Relaxed structures: Sr3Sc2O6

Shear strain was applied to Sr3Sc2O6 between [100] and [001]. The strain is the decrease of the right angle between them, in hundredths of a radian. Indices refer to the conventional cell of the ordered crystal (I4/mmm). Only the atoms relaxed in the strained cells.

Sr3Sc2O6 (I4/mmm), relaxed in r2SCAN (VASP):
{"group": "I4/mmm", "cell": {"a": 4.067, "c": 20.112}, "sites": [["O", "4e", 0, 0, 0.3012], ["O", "8g", 0, 0.5, 0.0825], ["Sc", "4e", 0, 0, 0.3987], ["Sr", "2a", 0, 0, 0], ["Sr", "4e", 0, 0, 0.1811]]}

Sr3Sc2O6 (I4/mmm), relaxed in PBEsol (Quantum ESPRESSO):
{"group": "I4/mmm", "cell": {"a": 4.036, "c": 19.904}, "sites": [["O", "4e", 0, 0, 0.301], ["O", "8g", 0, 0.5, 0.0823], ["Sc", "4e", 0, 0, 0.3987], ["Sr", "2a", 0, 0, 0], ["Sr", "4e", 0, 0, 0.1809]]}

Sr3Sc2O6 (I4/mmm), relaxed in optB88-vdW (SIESTA):
{"group": "I4/mmm", "cell": {"a": 4.071, "c": 20.172}, "sites": [["O", "4e", 0, 0, 0.3015], ["O", "8g", 0, 0.5, 0.0824], ["Sc", "4e", 0, 0, 0.3987], ["Sr", "2a", 0, 0, 0], ["Sr", "4e", 0, 0, 0.1807]]}

Sr3Sc2O6 (I4/mmm), +2.25% shear strain between [100] and [001], relaxed in r2SCAN (VASP):
{"group": "C2/m", "cell": {"a": 20.431, "b": 4.067, "c": 4.068, "beta": 100.19}, "sites": [["O", "4i", 0.0825, 0.5, 0.0849], ["O", "4i", 0.0826, 0, 0.5818], ["O", "4i", 0.1988, 0.5, 0.6972], ["Sc", "4i", 0.1013, 0.5, 0.6027], ["Sr", "2a", 0, 0, 0], ["Sr", "4i", 0.1811, 0, 0.1786]]}

Sr3Sc2O6 (I4/mmm), +2.25% shear strain between [100] and [001], relaxed in PBEsol (Quantum ESPRESSO):
{"group": "C2/m", "cell": {"a": 20.221, "b": 4.036, "c": 4.036, "beta": 100.22}, "sites": [["O", "4i", 0.0823, 0.5, 0.0848], ["O", "4i", 0.0824, 0, 0.5816], ["O", "4i", 0.199, 0.5, 0.6979], ["Sc", "4i", 0.1013, 0.5, 0.6028], ["Sr", "2a", 0, 0, 0], ["Sr", "4i", 0.1809, 0, 0.1782]]}

Sr3Sc2O6 (I4/mmm), +2.25% shear strain between [100] and [001], relaxed in optB88-vdW (SIESTA):
{"group": "C2/m", "cell": {"a": 20.49, "b": 4.071, "c": 4.072, "beta": 100.17}, "sites": [["O", "4i", 0.0824, 0.5, 0.0845], ["O", "4i", 0.0825, 0, 0.5811], ["O", "4i", 0.1985, 0.5, 0.6968], ["Sc", "4i", 0.1013, 0.5, 0.6023], ["Sr", "2a", 0, 0, 0], ["Sr", "4i", 0.1807, 0, 0.1772]]}

Sr3Sc2O6 (I4/mmm), +4.5% shear strain between [100] and [001], relaxed in r2SCAN (VASP):
{"group": "C2/m", "cell": {"a": 20.344, "b": 4.067, "c": 4.068, "beta": 98.95}, "sites": [["O", "4i", 0.0824, 0.5, 0.0873], ["O", "4i", 0.0828, 0, 0.5813], ["O", "4i", 0.1988, 0.5, 0.6958], ["Sc", "4i", 0.1014, 0.5, 0.6041], ["Sr", "2a", 0, 0, 0], ["Sr", "4i", 0.1811, 0, 0.1759]]}

Sr3Sc2O6 (I4/mmm), +4.5% shear strain between [100] and [001], relaxed in PBEsol (Quantum ESPRESSO):
{"group": "C2/m", "cell": {"a": 20.136, "b": 4.036, "c": 4.037, "beta": 98.98}, "sites": [["O", "4i", 0.0822, 0.5, 0.0873], ["O", "4i", 0.0826, 0, 0.5811], ["O", "4i", 0.1991, 0.5, 0.6969], ["Sc", "4i", 0.1014, 0.5, 0.6044], ["Sr", "2a", 0, 0, 0], ["Sr", "4i", 0.1809, 0, 0.1755]]}

Sr3Sc2O6 (I4/mmm), +4.5% shear strain between [100] and [001], relaxed in optB88-vdW (SIESTA):
{"group": "C2/m", "cell": {"a": 20.404, "b": 4.071, "c": 4.072, "beta": 98.92}, "sites": [["O", "4i", 0.0823, 0.5, 0.0866], ["O", "4i", 0.0827, 0, 0.5801], ["O", "4i", 0.1986, 0.5, 0.6955], ["Sc", "4i", 0.1013, 0.5, 0.6034], ["Sr", "2a", 0, 0, 0], ["Sr", "4i", 0.1808, 0, 0.1733]]}

Sr3Sc2O6 (I4/mmm), +6.75% shear strain between [100] and [001], relaxed in r2SCAN (VASP):
{"group": "C2/m", "cell": {"a": 20.26, "b": 4.067, "c": 4.07, "beta": 97.7}, "sites": [["O", "4i", 0.0822, 0.5, 0.0902], ["O", "4i", 0.0832, 0, 0.5815], ["O", "4i", 0.1989, 0.5, 0.6954], ["Sc", "4i", 0.1015, 0.5, 0.6062], ["Sr", "2a", 0, 0, 0], ["Sr", "4i", 0.1811, 0, 0.1731]]}

Sr3Sc2O6 (I4/mmm), +6.75% shear strain between [100] and [001], relaxed in PBEsol (Quantum ESPRESSO):
{"group": "C2/m", "cell": {"a": 20.052, "b": 4.036, "c": 4.038, "beta": 97.72}, "sites": [["O", "4i", 0.082, 0.5, 0.0898], ["O", "4i", 0.083, 0, 0.5807], ["O", "4i", 0.1992, 0.5, 0.6967], ["Sc", "4i", 0.1015, 0.5, 0.6061], ["Sr", "2a", 0, 0, 0], ["Sr", "4i", 0.1809, 0, 0.1719]]}

Sr3Sc2O6 (I4/mmm), +6.75% shear strain between [100] and [001], relaxed in optB88-vdW (SIESTA):
{"group": "C2/m", "cell": {"a": 20.32, "b": 4.071, "c": 4.074, "beta": 97.67}, "sites": [["O", "4i", 0.0821, 0.5, 0.0886], ["O", "4i", 0.083, 0, 0.5792], ["O", "4i", 0.1987, 0.5, 0.6947], ["Sc", "4i", 0.1014, 0.5, 0.6046], ["Sr", "2a", 0, 0, 0], ["Sr", "4i", 0.1807, 0, 0.1689]]}
